Relaxed structures: Cmc21 HfGeTe4(010) on F-43m AlAs(110)

1 cell of HfGeTe4(010) on 2 of AlAs(110), with [100] along [1-10]; the film is strained by +2.7% and +0.7% in the plane and −1.3% along its normal. The learned potential PET-MAD placed the film on the substrate, for up to three pairs of terminations. DFT then relaxed up to 6 Å on each side of the interface, with the rest of the substrate held and the rest of the film rigid, and the same atoms of each slab alone.

The interface (18 Al, 18 As, 6 Ge, 6 Hf and 24 Te atoms), relaxed in r2SCAN+rVV10:
72
Lattice="4.0073 0 0 0 11.3344 0 0 0 56" pbc="T T F"
As 2 4.08 7.165
As 2 9.747 7.165
Al 4.004 5.238 7.845
Al 4.004 10.906 7.845
Al 2.004 2.849 9.287
Al 2.004 8.516 9.287
As 4.007 1.425 9.401
As 4.007 7.093 9.401
As 2.005 4.222 11.364
Al 0.002 5.653 11.404
As 2.005 9.889 11.364
Al 0.002 11.32 11.404
As 0 1.417 13.386
Al 2.004 2.834 13.386
As 0 7.084 13.386
Al 2.004 8.501 13.386
Al 0 0 15.39
As 2.004 4.25 15.39
Al 0 5.667 15.39
As 2.004 9.918 15.39
As 0 1.417 17.394
Al 2.004 2.834 17.394
As 0 7.084 17.394
Al 2.004 8.501 17.394
As 2.005 4.236 19.41
Al 0.001 5.664 19.377
As 2.004 9.894 19.415
Al 0 11.318 19.381
As 4.006 1.401 21.39
Al 2.002 2.818 21.435
As 0.001 7.118 21.378
Al 2.005 8.556 21.5
Al 4.004 5.275 22.918
Al 0.004 11.046 23.157
As 2 4.086 23.566
As 2.008 9.749 23.621
Te 0.027 1.499 25.517
Te 0.021 10.491 26.97
Te 2.027 4.241 27.218
Hf 2.027 1.2 27.76
Te 2.027 7.747 28.848
Ge 0.022 4.694 28.953
Te 0.024 2.073 29.733
Ge 2.028 10.364 29.651
Hf 0.023 6.865 30.832
Te 0.024 9.922 31.39
Te 2.023 4.79 31.678
Te 2.029 7.192 32.993
Te 2.024 1.524 33.611
Te 2.026 10.455 34.925
Te 0.021 4.263 35.218
Hf 0.021 1.216 35.764
Te 0.023 7.754 36.852
Ge 2.024 4.682 36.96
Ge 0.023 10.347 37.639
Te 2.026 2.088 37.747
Hf 2.028 6.88 38.833
Te 2.028 9.922 39.382
Te 0.019 4.79 39.67
Te 0.025 7.192 40.984
Te 0.02 1.524 41.603
Te 0.023 10.455 42.916
Te 2.025 4.263 43.209
Hf 2.025 1.216 43.755
Te 2.029 7.76 44.793
Ge 0.02 4.685 44.944
Ge 2.029 10.361 45.607
Te 0.023 2.095 45.743
Hf 0.027 6.87 46.778
Te 0.025 9.937 47.349
Te 2.028 4.815 47.683
Te 2.034 7.271 48.891

The strained slab of Cmc21 HfGeTe4(010) alone (6 Ge, 6 Hf and 24 Te atoms), relaxed in r2SCAN+rVV10:
36
Lattice="4.0073 0 0 0 11.3344 0 0 0 38.4" pbc="T T F"
Te 0.024 1.588 7.572
Te 0.023 10.48 8.792
Te 2.026 4.238 9.119
Hf 2.027 1.195 9.698
Te 2.026 7.744 10.756
Ge 0.021 4.694 10.859
Ge 2.027 10.354 11.552
Te 0.023 2.089 11.676
Hf 0.022 6.863 12.736
Te 0.023 9.915 13.29
Te 2.022 4.782 13.578
Te 2.028 7.185 14.892
Te 2.023 1.516 15.511
Te 2.026 10.447 16.824
Te 0.021 4.255 17.117
Hf 0.021 1.208 17.663
Te 0.022 7.746 18.751
Ge 2.023 4.675 18.86
Ge 0.022 10.339 19.539
Te 2.026 2.08 19.647
Hf 2.027 6.873 20.733
Te 2.027 9.915 21.282
Te 0.018 4.782 21.57
Te 0.024 7.185 22.884
Te 0.019 1.516 23.502
Te 0.022 10.447 24.816
Te 2.024 4.255 25.109
Hf 2.024 1.208 25.655
Te 2.029 7.753 26.693
Ge 0.019 4.677 26.844
Ge 2.029 10.353 27.506
Te 0.022 2.088 27.643
Hf 0.026 6.863 28.677
Te 0.024 9.93 29.249
Te 2.027 4.807 29.583
Te 2.033 7.264 30.791
